Relaxed structures from a DFT study of these cases:
- tetrakis(dimethylamido)hafnium adsorbed on a full inhibitor layer of (dimethylamino)trimethylsilane (bound by SiMe3(NMe2) → SiC5H14N* + ½ H2; 1.8 per nm²) on bare Pt(111)
- the reaction Hf(NMe2)4 → C8H23HfN4* + H* (by C-H scission; Hf(NMe2)4 = tetrakis(dimethylamido)hafnium) at a full inhibitor layer of (dimethylamino)trimethylsilane (bound by SiMe3(NMe2) → SiC5H14N* + ½ H2; 1.8 per nm²) on bare Pt(111)
- the reaction [C5H14NSi]* + Hf(NMe2)4 → NMe2* + [C5H14NSi]Hf(NMe2)3* (Hf(NMe2)4 = tetrakis(dimethylamido)hafnium) at a full inhibitor layer of (dimethylamino)trimethylsilane (bound by SiMe3(NMe2) → SiC5H14N* + ½ H2; 1.8 per nm²) on bare Pt(111)
- tetrakis(dimethylamido)hafnium adsorbed on a full inhibitor layer of (dimethylamino)trimethylsilane (bound by SiMe3(NMe2) → SiC5H14N* + ½ H2; 1.8 per nm²), less one molecule per cell, on bare Pt(111)
- the reaction Hf(NMe2)4 → C8H23HfN4* + H* (by C-H scission; Hf(NMe2)4 = tetrakis(dimethylamido)hafnium) at a full inhibitor layer of (dimethylamino)trimethylsilane (bound by SiMe3(NMe2) → SiC5H14N* + ½ H2; 1.8 per nm²), less one molecule per cell, on bare Pt(111)

They can include metastable forms and reference structures, such as a clean host or a free molecule. Learned potentials proposed many of the starting structures, and made any amorphous part.

A slab (C23H66HfN7Pt100Si3), relaxed in r2SCAN+rVV10 with the first 50 atoms held:
200
Lattice="13.878 0 0 -6.939 12.0187 0 0 0 30" pbc="T T F"
Pt 0 1.602 6
Pt 2.776 1.602 6
Pt 5.551 1.602 6
Pt 8.327 1.602 6
Pt 11.102 1.602 6
Pt -1.388 4.006 6
Pt 1.388 4.006 6
Pt 4.163 4.006 6
Pt 6.939 4.006 6
Pt 9.715 4.006 6
Pt -2.776 6.41 6
Pt 0 6.41 6
Pt 2.776 6.41 6
Pt 5.551 6.41 6
Pt 8.327 6.41 6
Pt -4.163 8.814 6
Pt -1.388 8.814 6
Pt 1.388 8.814 6
Pt 4.163 8.814 6
Pt 6.939 8.814 6
Pt -5.551 11.217 6
Pt -2.776 11.217 6
Pt 0 11.217 6
Pt 2.776 11.217 6
Pt 5.551 11.217 6
Pt 1.388 0.801 8.266
Pt 4.163 0.801 8.266
Pt 6.939 0.801 8.266
Pt 9.715 0.801 8.266
Pt 12.49 0.801 8.266
Pt 0 3.205 8.266
Pt 2.776 3.205 8.266
Pt 5.551 3.205 8.266
Pt 8.327 3.205 8.266
Pt 11.102 3.205 8.266
Pt -1.388 5.609 8.266
Pt 1.388 5.609 8.266
Pt 4.163 5.609 8.266
Pt 6.939 5.609 8.266
Pt 9.715 5.609 8.266
Pt -2.776 8.012 8.266
Pt 0 8.012 8.266
Pt 2.776 8.012 8.266
Pt 5.551 8.012 8.266
Pt 8.327 8.012 8.266
Pt -4.163 10.416 8.266
Pt -1.388 10.416 8.266
Pt 1.388 10.416 8.266
Pt 4.163 10.416 8.266
Pt 6.939 10.416 8.266
Pt 0.013 0.014 10.516
Pt 2.787 0 10.486
Pt 4.163 2.391 10.489
Pt 6.956 2.407 10.481
Pt 9.718 2.399 10.476
Pt 12.501 2.381 10.523
Pt -2.754 4.803 10.481
Pt 0.025 4.789 10.548
Pt 2.747 4.779 10.549
Pt 5.539 4.803 10.489
Pt 8.336 4.842 10.54
Pt -1.38 7.203 10.474
Pt 1.4 7.224 10.488
Pt 4.168 7.208 10.484
Pt -5.526 9.603 10.546
Pt -2.789 9.588 10.509
Pt 0.012 9.631 10.542
Pt 2.792 9.631 10.539
Pt 5.576 9.606 10.489
Pt -1.347 11.999 10.537
Pt 4.147 12 10.52
Pt 1.364 2.407 10.598
Pt 6.959 7.197 10.555
Pt 9.693 7.21 10.59
Pt 1.391 11.986 10.593
Pt 9.731 3.995 12.748
Pt -1.36 8.799 12.735
Pt -2.761 11.21 12.741
Pt 2.81 1.571 12.77
Pt 5.566 1.621 12.762
Pt 8.34 1.627 12.756
Pt 11.099 1.602 12.754
Pt -1.403 4 12.767
Pt 4.192 3.996 12.773
Pt 6.941 4.003 12.761
Pt -2.735 6.388 12.762
Pt 0.019 6.421 12.753
Pt 2.792 6.406 12.773
Pt 5.532 6.4 12.772
Pt 1.433 8.781 12.781
Pt 4.182 8.79 12.787
Pt 6.931 8.82 12.782
Pt -5.538 11.206 12.776
Pt 5.572 11.197 12.751
Pt -0.019 1.569 12.962
Pt 1.398 3.966 12.992
Pt 8.33 6.417 13.001
Pt -4.117 8.819 12.961
Pt 0.035 11.229 12.992
Pt 2.818 11.21 12.968
C -0.285 1.5 15.003
C -3.814 8.782 14.997
C 2.972 11.239 15.017
H 3.309 1.549 15.124
H 7.81 2.22 15.086
H 12.611 1.931 15.237
N 1.347 4.027 15.191
H 9.206 4.432 15.167
H 0.368 5.905 15.154
N 8.309 6.346 15.206
H -2.872 8.261 15.198
H 6.397 8.881 15.229
H -0.948 9.282 15.157
N -0.023 11.184 15.198
H 13.564 0.446 15.304
H 3.461 3.987 15.343
H -0.714 4.514 15.337
H 2.738 5.601 15.317
H 6.197 6.482 15.329
H -3.7 9.815 15.35
H 3.197 10.219 15.348
H -2.117 11.431 15.284
H 3.842 11.861 15.262
H 5.741 0.918 15.374
H 6.839 4.833 15.36
H 10.343 5.768 15.402
H 0.806 9.241 15.381
C 0.253 4.927 15.637
C 2.62 4.584 15.699
C 9.351 5.394 15.667
C 7.004 5.856 15.713
C -0.108 9.776 15.655
C -1.219 11.896 15.7
H 3.181 7.941 15.807
Si 1.064 2.362 15.913
Si 8.672 8.003 15.907
H 7.459 10.104 15.895
Si 1.502 11.925 15.898
C 2.679 1.442 16.016
C 8.304 1.764 15.952
H 9.317 2.177 15.993
C 7.148 9.06 16.007
H 2.462 0.374 16.122
H 4.683 8.393 16.606
H 0.291 5.056 16.724
H 4.112 6.724 16.696
C 3.787 7.776 16.714
H -0.254 9.74 16.74
H 2.612 4.608 16.797
H 9.277 5.251 16.752
H 6.996 5.868 16.812
H 5.021 10.931 16.847
H -1.259 11.844 16.797
H 3.253 1.766 16.889
H 7.772 2.077 16.856
H 6.685 8.947 16.993
H 1.189 7.586 17.125
H 11.807 0.5 17.62
H 6.424 11.676 17.62
C 0.526 2.646 17.696
C 9.204 7.721 17.69
C 1.574 11.4 17.702
C 5.337 11.524 17.707
H -0.497 3.016 17.78
H -3.69 7.258 17.782
H 1.751 10.329 17.827
N 3.07 8.115 17.926
C 1.798 7.437 18.03
H 0.57 1.685 18.216
H 1.184 3.332 18.237
H 1.916 6.348 18.154
H -4.627 8.7 18.177
H 2.423 11.923 18.157
H 8.485 7.122 18.255
H 0.682 11.681 18.268
H 1.235 7.811 18.887
N 4.992 10.867 18.941
H 4.521 6.056 19.215
H 6.281 5.889 19.346
Hf 4.084 9.097 19.386
C 5.386 6.312 19.833
N 5.495 7.744 19.994
H 11.935 0.606 20.129
C 5.444 11.619 20.095
H 6.538 11.748 20.102
H 7.589 7.732 20.313
H 2.509 11.415 20.712
H 5.279 5.793 20.799
C 6.661 8.101 20.774
H 6.754 9.186 20.865
N 2.762 9.341 20.912
H 5.166 11.114 21.029
H 1.074 10.558 21.289
C 2.173 10.589 21.344
H 2.807 7.298 21.402
H 1.254 8.091 21.714
C 2.345 8.23 21.741
H 6.617 7.681 21.791
H 2.439 10.829 22.385
H 2.63 8.374 22.795

A slab (C23H66HfN7Pt100Si3), relaxed in r2SCAN+rVV10 with the first 50 atoms held:
200
Lattice="13.878 0 0 -6.939 12.0187 0 0 0 30" pbc="T T F"
Pt 0 1.602 6
Pt 2.776 1.602 6
Pt 5.551 1.602 6
Pt 8.327 1.602 6
Pt 11.102 1.602 6
Pt -1.388 4.006 6
Pt 1.388 4.006 6
Pt 4.163 4.006 6
Pt 6.939 4.006 6
Pt 9.715 4.006 6
Pt -2.776 6.41 6
Pt 0 6.41 6
Pt 2.776 6.41 6
Pt 5.551 6.41 6
Pt 8.327 6.41 6
Pt -4.163 8.814 6
Pt -1.388 8.814 6
Pt 1.388 8.814 6
Pt 4.163 8.814 6
Pt 6.939 8.814 6
Pt -5.551 11.217 6
Pt -2.776 11.217 6
Pt 0 11.217 6
Pt 2.776 11.217 6
Pt 5.551 11.217 6
Pt 1.388 0.801 8.266
Pt 4.163 0.801 8.266
Pt 6.939 0.801 8.266
Pt 9.715 0.801 8.266
Pt 12.49 0.801 8.266
Pt 0 3.205 8.266
Pt 2.776 3.205 8.266
Pt 5.551 3.205 8.266
Pt 8.327 3.205 8.266
Pt 11.102 3.205 8.266
Pt -1.388 5.609 8.266
Pt 1.388 5.609 8.266
Pt 4.163 5.609 8.266
Pt 6.939 5.609 8.266
Pt 9.715 5.609 8.266
Pt -2.776 8.012 8.266
Pt 0 8.012 8.266
Pt 2.776 8.012 8.266
Pt 5.551 8.012 8.266
Pt 8.327 8.012 8.266
Pt -4.163 10.416 8.266
Pt -1.388 10.416 8.266
Pt 1.388 10.416 8.266
Pt 4.163 10.416 8.266
Pt 6.939 10.416 8.266
Pt 0.019 0.02 10.514
Pt 2.795 0.001 10.486
Pt -1.376 2.382 10.524
Pt 4.17 2.39 10.49
Pt 6.961 2.404 10.484
Pt 9.72 2.4 10.479
Pt -2.756 4.808 10.482
Pt 0.024 4.791 10.544
Pt 5.543 4.799 10.489
Pt 8.339 4.843 10.541
Pt -1.38 7.207 10.476
Pt 1.402 7.222 10.487
Pt 4.169 7.204 10.481
Pt 6.959 7.198 10.545
Pt -5.523 9.609 10.538
Pt -2.787 9.588 10.516
Pt 0.012 9.631 10.544
Pt 2.792 9.631 10.534
Pt 5.576 9.611 10.483
Pt -1.342 11.998 10.542
Pt 4.146 12.003 10.52
Pt 1.367 2.41 10.601
Pt 2.749 4.776 10.551
Pt 9.692 7.216 10.597
Pt 1.395 11.984 10.604
Pt 0.02 6.425 12.75
Pt -1.358 8.803 12.747
Pt 5.584 11.203 12.743
Pt 2.819 1.575 12.765
Pt 5.577 1.617 12.77
Pt 8.348 1.627 12.765
Pt 11.103 1.602 12.759
Pt -1.406 4.002 12.761
Pt 4.197 3.994 12.777
Pt 6.948 4.001 12.763
Pt 9.733 3.998 12.753
Pt -2.732 6.398 12.768
Pt 2.796 6.403 12.769
Pt 5.538 6.397 12.764
Pt 1.439 8.779 12.775
Pt 4.191 8.785 12.774
Pt 6.94 8.823 12.761
Pt -5.529 11.214 12.77
Pt -2.746 11.213 12.75
Pt -0.015 1.571 12.966
Pt 1.396 3.97 12.991
Pt 8.341 6.427 12.991
Pt -4.114 8.832 12.975
Pt 0.061 11.223 13.006
Pt 2.842 11.203 12.974
C -0.266 1.508 15.009
C -3.919 8.854 15.026
C 3.027 11.12 15.021
H 3.421 1.746 15.146
H 7.97 2.167 15.093
H 0.227 5.875 15.146
H 12.634 1.943 15.247
N 1.307 4.053 15.183
H 9.302 4.525 15.186
N 8.288 6.381 15.184
H -0.939 9.274 15.173
N 0.033 11.153 15.22
H 13.581 0.456 15.323
H -0.781 4.428 15.298
H 6.937 4.767 15.322
H 2.62 5.695 15.278
H 6.168 6.358 15.257
H -2.977 8.36 15.285
H 6.152 8.717 15.268
H 3.169 10.068 15.296
H -2.054 11.435 15.331
H 3.943 11.653 15.309
H 5.828 0.909 15.4
H 3.415 4.12 15.397
H 10.353 5.933 15.397
H 0.814 9.186 15.39
H -3.843 9.899 15.354
H 7.216 10.086 15.505
C 0.158 4.887 15.617
C 2.536 4.69 15.703
C 9.386 5.504 15.668
C 7.014 5.802 15.669
C -0.083 9.744 15.67
C -1.144 11.889 15.733
H 2.525 0.398 15.827
C 2.725 1.468 15.947
Si 1.097 2.374 15.897
Si 8.532 8.064 15.884
C 6.973 9.09 15.889
Si 1.584 11.853 15.906
C 8.421 1.693 15.974
H 9.438 2.09 16.065
H 3.73 7.403 16.122
H 0.173 5.005 16.706
H 5.664 3.423 16.803
H 2.492 4.772 16.796
H 9.315 5.38 16.754
H 6.976 5.819 16.767
H -0.227 9.706 16.757
H -1.172 11.846 16.831
H 3.225 1.619 16.908
H 7.852 1.999 16.857
H 6.605 9.198 16.914
C 4.076 7.643 17.14
H 1.518 6.986 17.202
H 5.153 7.438 17.164
H 3.955 8.73 17.277
C 0.589 2.613 17.695
H 4.149 3.613 17.693
C 8.968 7.818 17.701
C 1.675 11.319 17.709
H -0.436 2.972 17.806
C 5.222 3.438 17.812
H 1.872 10.253 17.827
H -3.947 7.33 17.862
H 7.8 4.11 18.023
H 0.647 1.635 18.184
H 5.343 2.426 18.234
H 1.254 3.285 18.248
N 3.394 6.88 18.168
C 1.974 7.135 18.192
H -4.851 8.814 18.152
H 2.51 11.858 18.168
H 8.198 7.266 18.252
H 0.778 11.571 18.282
H 1.749 8.171 18.49
N 5.81 4.442 18.673
C 7.201 4.157 18.945
H 1.477 6.469 18.9
H 5.341 9.063 19.226
H 7.322 3.185 19.45
Hf 4.654 5.939 19.461
H 7.641 4.927 19.584
H 6.995 9.064 19.86
C 5.958 8.767 20.077
N 5.851 7.345 20.316
H 3.796 3.038 20.448
N 3.471 5.065 20.859
H 5.629 9.352 20.95
H 2.185 3.404 21.093
C 3.251 3.668 21.154
H 7.725 7.094 21.278
C 6.651 6.924 21.449
H 2.948 6.989 21.536
H 6.516 5.854 21.646
H 1.668 5.78 21.714
C 2.755 5.936 21.771
H 3.59 3.406 22.169
H 6.375 7.462 22.369
H 3.056 5.772 22.817

A slab (C23H66HfN7Pt100Si3), relaxed in r2SCAN+rVV10 with the first 50 atoms held:
200
Lattice="13.878 0 0 -6.939 12.0187 0 0 0 30" pbc="T T F"
Pt 0 1.602 6
Pt 2.776 1.602 6
Pt 5.551 1.602 6
Pt 8.327 1.602 6
Pt 11.102 1.602 6
Pt -1.388 4.006 6
Pt 1.388 4.006 6
Pt 4.163 4.006 6
Pt 6.939 4.006 6
Pt 9.715 4.006 6
Pt -2.776 6.41 6
Pt 0 6.41 6
Pt 2.776 6.41 6
Pt 5.551 6.41 6
Pt 8.327 6.41 6
Pt -4.163 8.814 6
Pt -1.388 8.814 6
Pt 1.388 8.814 6
Pt 4.163 8.814 6
Pt 6.939 8.814 6
Pt -5.551 11.217 6
Pt -2.776 11.217 6
Pt 0 11.217 6
Pt 2.776 11.217 6
Pt 5.551 11.217 6
Pt 1.388 0.801 8.266
Pt 4.163 0.801 8.266
Pt 6.939 0.801 8.266
Pt 9.715 0.801 8.266
Pt 12.49 0.801 8.266
Pt 0 3.205 8.266
Pt 2.776 3.205 8.266
Pt 5.551 3.205 8.266
Pt 8.327 3.205 8.266
Pt 11.102 3.205 8.266
Pt -1.388 5.609 8.266
Pt 1.388 5.609 8.266
Pt 4.163 5.609 8.266
Pt 6.939 5.609 8.266
Pt 9.715 5.609 8.266
Pt -2.776 8.012 8.266
Pt 0 8.012 8.266
Pt 2.776 8.012 8.266
Pt 5.551 8.012 8.266
Pt 8.327 8.012 8.266
Pt -4.163 10.416 8.266
Pt -1.388 10.416 8.266
Pt 1.388 10.416 8.266
Pt 4.163 10.416 8.266
Pt 6.939 10.416 8.266
Pt -1.371 2.382 10.512
Pt 4.16 2.396 10.479
Pt 6.953 2.416 10.472
Pt 9.722 2.399 10.464
Pt -2.745 4.805 10.472
Pt 0.04 4.788 10.545
Pt 2.756 4.789 10.527
Pt 5.544 4.828 10.479
Pt 8.34 4.849 10.527
Pt -1.371 7.214 10.465
Pt 1.412 7.242 10.498
Pt 4.175 7.243 10.534
Pt -2.79 9.602 10.492
Pt 0.033 9.64 10.532
Pt -4.169 12.013 10.48
Pt -1.343 12.006 10.523
Pt 4.157 11.989 10.527
Pt 6.933 12.013 10.523
Pt 1.366 2.395 10.583
Pt 6.972 7.208 10.577
Pt 9.702 7.221 10.574
Pt 2.836 9.624 10.635
Pt 5.553 9.586 10.565
Pt 8.333 9.597 10.557
Pt 1.41 11.977 10.581
Pt 5.565 1.646 12.748
Pt 11.106 1.621 12.729
Pt 8.339 1.658 12.738
Pt 9.739 4.008 12.725
Pt -2.723 6.397 12.739
Pt 0.006 6.41 12.738
Pt -1.364 8.823 12.716
Pt -2.763 11.229 12.724
Pt 2.82 1.569 12.762
Pt -1.393 4.007 12.764
Pt 4.216 3.999 12.751
Pt 6.958 4.026 12.753
Pt 2.793 6.337 12.756
Pt 5.572 6.401 12.776
Pt 6.933 8.83 12.841
Pt 1.357 8.852 12.798
Pt -5.543 11.208 12.78
Pt 5.566 11.197 12.793
Pt -0.023 1.577 12.944
Pt -4.1 8.835 12.947
Pt 1.412 3.928 12.972
Pt 8.37 6.447 13.007
Pt 0.014 11.294 12.98
Pt 2.807 11.275 13.005
Pt 4.209 8.816 13.245
H 2.651 7.951 13.613
C -3.607 8.807 14.947
C -0.388 1.531 14.974
H 7.696 2.541 15.025
H 9.418 4.388 15.029
C 2.889 11.617 15.03
H 3.078 1.139 15.115
H 0.639 5.841 15.13
H -2.611 8.368 15.06
H 10.645 0.303 15.229
H 12.533 2.029 15.174
N 1.461 3.889 15.198
H 3.126 5.19 15.232
N 8.568 6.315 15.24
H 4.605 7.244 15.193
H -0.871 9.422 15.201
N -0.1 11.386 15.199
H 13.379 0.478 15.251
H 5.55 1.044 15.285
H 3.53 3.483 15.341
H -3.281 5.683 15.278
H 1.715 7.724 15.301
C 4.4 8.315 15.327
H -3.552 9.843 15.305
H -2.202 11.495 15.273
H -0.528 4.561 15.446
H 7.048 4.86 15.407
H 7.191 9.437 15.466
H 0.867 9.548 15.476
H 3.157 10.654 15.479
C 9.612 5.317 15.579
H 6.494 6.534 15.575
H 5.305 8.866 15.569
C 5.6 0.021 15.662
C 2.818 4.24 15.67
C 0.486 4.903 15.67
C -0.094 9.999 15.705
C 7.295 5.841 15.822
Si 8.308 0.225 15.864
Si 1 2.268 15.92
C 2.492 1.163 16.043
C 8.014 2.061 15.956
Si 9.061 7.912 15.99
H 2.143 0.139 16.214
H 8.96 2.521 16.258
C 2.245 7.682 16.263
N 3.398 8.563 16.284
H 2.525 6.636 16.417
C 7.618 9.004 16.378
H 5.288 11.104 16.485
H 7.273 2.283 16.732
H 0.596 5.074 16.748
H 9.598 5.105 16.655
H 5.561 0.021 16.761
H 2.833 4.309 16.768
H -0.271 9.984 16.788
H 3.148 1.451 16.869
H 7.392 5.759 16.914
H 1.535 7.968 17.044
H 6.845 8.515 16.974
H 8.025 9.829 16.974
H 12.031 0.515 17.506
H -3.003 7.058 17.5
C 5.535 11.527 17.464
H 6.627 11.643 17.505
C -3.987 7.513 17.635
C 0.485 2.636 17.697
C 1.502 11.755 17.676
H -0.498 3.107 17.767
H 1.671 10.687 17.828
H 3.915 6.029 17.898
H 9.303 0.268 18.096
H 5.562 5.433 18.058
H 0.439 1.692 18.245
H 1.205 3.273 18.218
H -3.842 8.457 18.168
Hf 4.037 8.968 18.232
H 7.567 0.025 18.268
H 9.305 6.862 18.287
C 4.797 6.054 18.546
N 5.053 10.677 18.527
N 5.252 7.414 18.747
H 2.118 6.808 19.13
H 7.253 6.867 19.135
H 4.53 5.56 19.494
N 2.465 8.849 19.525
C 6.438 7.463 19.572
H 0.682 7.714 19.623
H 6.8 8.49 19.668
C 1.766 7.608 19.787
C 5.407 11.158 19.843
H 11.91 0.13 20.048
H 6.498 11.249 19.959
H 2.573 10.821 20.244
H 0.961 10.109 20.312
C 2.033 9.892 20.432
H 6.256 7.066 20.583
H 5.048 10.473 20.619
H 1.91 7.268 20.823
H 2.193 9.606 21.483

A slab (C23H66HfN7Pt100Si3), relaxed in r2SCAN+rVV10 with the first 50 atoms held:
200
Lattice="13.878 0 0 -6.939 12.0187 0 0 0 30" pbc="T T F"
Pt 0 1.602 6
Pt 2.776 1.602 6
Pt 5.551 1.602 6
Pt 8.327 1.602 6
Pt 11.102 1.602 6
Pt -1.388 4.006 6
Pt 1.388 4.006 6
Pt 4.163 4.006 6
Pt 6.939 4.006 6
Pt 9.715 4.006 6
Pt -2.776 6.41 6
Pt 0 6.41 6
Pt 2.776 6.41 6
Pt 5.551 6.41 6
Pt 8.327 6.41 6
Pt -4.163 8.814 6
Pt -1.388 8.814 6
Pt 1.388 8.814 6
Pt 4.163 8.814 6
Pt 6.939 8.814 6
Pt -5.551 11.217 6
Pt -2.776 11.217 6
Pt 0 11.217 6
Pt 2.776 11.217 6
Pt 5.551 11.217 6
Pt 1.388 0.801 8.266
Pt 4.163 0.801 8.266
Pt 6.939 0.801 8.266
Pt 9.715 0.801 8.266
Pt 12.49 0.801 8.266
Pt 0 3.205 8.266
Pt 2.776 3.205 8.266
Pt 5.551 3.205 8.266
Pt 8.327 3.205 8.266
Pt 11.102 3.205 8.266
Pt -1.388 5.609 8.266
Pt 1.388 5.609 8.266
Pt 4.163 5.609 8.266
Pt 6.939 5.609 8.266
Pt 9.715 5.609 8.266
Pt -2.776 8.012 8.266
Pt 0 8.012 8.266
Pt 2.776 8.012 8.266
Pt 5.551 8.012 8.266
Pt 8.327 8.012 8.266
Pt -4.163 10.416 8.266
Pt -1.388 10.416 8.266
Pt 1.388 10.416 8.266
Pt 4.163 10.416 8.266
Pt 6.939 10.416 8.266
Pt 0.003 0.015 10.508
Pt 2.787 0.007 10.489
Pt -1.366 2.383 10.547
Pt 4.162 2.388 10.491
Pt 6.958 2.401 10.488
Pt 9.725 2.401 10.486
Pt -2.752 4.801 10.499
Pt 0.013 4.8 10.528
Pt 2.761 4.79 10.516
Pt 5.545 4.795 10.496
Pt 8.342 4.839 10.546
Pt -1.374 7.199 10.493
Pt 1.392 7.218 10.503
Pt 4.157 7.2 10.495
Pt 6.959 7.192 10.543
Pt -5.532 9.609 10.527
Pt -2.789 9.592 10.517
Pt 0.004 9.631 10.54
Pt 2.783 9.633 10.532
Pt 5.563 9.605 10.481
Pt -1.348 12 10.541
Pt 4.138 12.008 10.523
Pt 1.362 2.394 10.569
Pt 9.701 7.218 10.59
Pt 1.391 11.99 10.601
Pt -1.384 8.801 12.748
Pt -5.538 11.219 12.747
Pt 5.569 11.206 12.73
Pt 2.803 1.596 12.798
Pt 5.56 1.621 12.774
Pt 8.344 1.628 12.773
Pt 11.117 1.607 12.777
Pt -1.389 3.988 12.806
Pt 4.189 3.979 12.781
Pt 6.944 3.995 12.773
Pt 9.737 3.988 12.769
Pt -2.749 6.394 12.777
Pt -0.026 6.428 12.825
Pt 2.815 6.413 12.813
Pt 5.541 6.392 12.772
Pt 1.419 8.803 12.765
Pt 4.18 8.791 12.775
Pt 6.929 8.821 12.758
Pt -2.772 11.226 12.75
Pt 1.406 3.95 12.852
Pt 0.015 1.585 13.037
Pt 8.335 6.408 12.985
Pt -4.146 8.837 12.961
Pt 0.021 11.233 12.987
Pt 2.823 11.215 12.974
H 1.375 5.598 13.672
H 3.863 5.676 14.874
C -0.108 1.034 15.018
H 6.172 8.759 15.045
C -4.075 8.975 15.013
C 2.971 11.131 15.023
H 0.483 0.109 15.123
H -1.048 9.297 15.149
H 12.725 0.737 15.194
H 7.806 2.137 15.183
H 9.449 4.567 15.227
H -0.788 4.996 15.22
N 8.342 6.362 15.224
N -0.043 11.155 15.227
H 6.248 6.25 15.321
H -3.099 8.596 15.338
H -4.124 10.036 15.294
H 3.143 10.084 15.296
H -2.128 11.45 15.341
H 3.866 11.69 15.33
H 5.761 0.919 15.381
H 7.071 4.684 15.355
H -3.446 6.025 15.406
H 2.697 7.462 15.392
H 0.697 9.174 15.358
H 2.347 3.306 15.498
H 11.386 3.257 15.701
C 9.489 5.555 15.697
C 7.113 5.717 15.719
C -0.186 9.745 15.656
C -1.214 11.905 15.733
C 4.002 5.443 15.941
Si 8.464 8.062 15.884
Si 1.512 11.829 15.906
C 8.342 1.668 16.017
H 9.354 2.082 16.01
C 6.77 8.841 15.962
H 4.56 4.543 16.194
C -0.37 4.824 16.228
H 0.706 4.997 16.161
H 6.882 9.91 16.171
H 2.829 1.848 16.353
Si 0.383 2.125 16.439
C 2.155 2.71 16.398
C 2.778 7.387 16.484
C 11.804 3.221 16.722
N -0.649 3.495 16.728
H -0.333 9.689 16.743
H 9.443 5.44 16.788
H 7.088 5.721 16.822
H 6.195 8.396 16.781
H -1.238 11.877 16.834
H -0.805 5.585 16.897
N 3.525 6.184 16.872
H 1.778 7.348 16.922
H 3.294 8.267 16.876
H 7.859 1.956 16.956
H 11.601 2.229 17.137
H 2.388 3.301 17.291
H 11.267 3.956 17.337
H 6.29 3.384 17.661
C 8.977 7.901 17.697
C 1.617 11.243 17.703
H 13.108 0.371 17.805
H -3.872 7.557 17.818
H 1.797 10.168 17.787
C 0.143 0.961 17.916
H 0.975 0.253 17.976
H 4.595 3.229 18.141
H -4.97 8.897 18.147
H 2.466 11.757 18.166
H 8.325 7.241 18.275
H 0.73 11.488 18.294
C 5.606 3.445 18.518
H 0.498 4.44 18.805
H 5.689 7.731 18.835
H 0.08 1.498 18.866
H 4.717 9.202 18.946
H 7.756 4.969 18.957
Hf 3.905 5.699 18.987
H 1.157 6.071 18.98
H 5.861 2.637 19.217
N 5.665 4.753 19.159
C 1.1 5.083 19.461
C 5.013 8.297 19.494
H 1.923 2.491 19.6
N 2.436 4.537 19.671
C 6.968 5.028 19.721
N 3.863 7.49 19.873
H 6.994 6.027 20.161
C 2.419 3.215 20.258
H 2.562 9.102 20.264
H 3.437 2.87 20.445
H 0.568 5.217 20.413
H 5.604 8.603 20.367
H 7.222 4.304 20.507
C 2.947 8.192 20.743
H 2.1 7.553 20.997
H 1.882 3.218 21.216
H 3.437 8.494 21.678
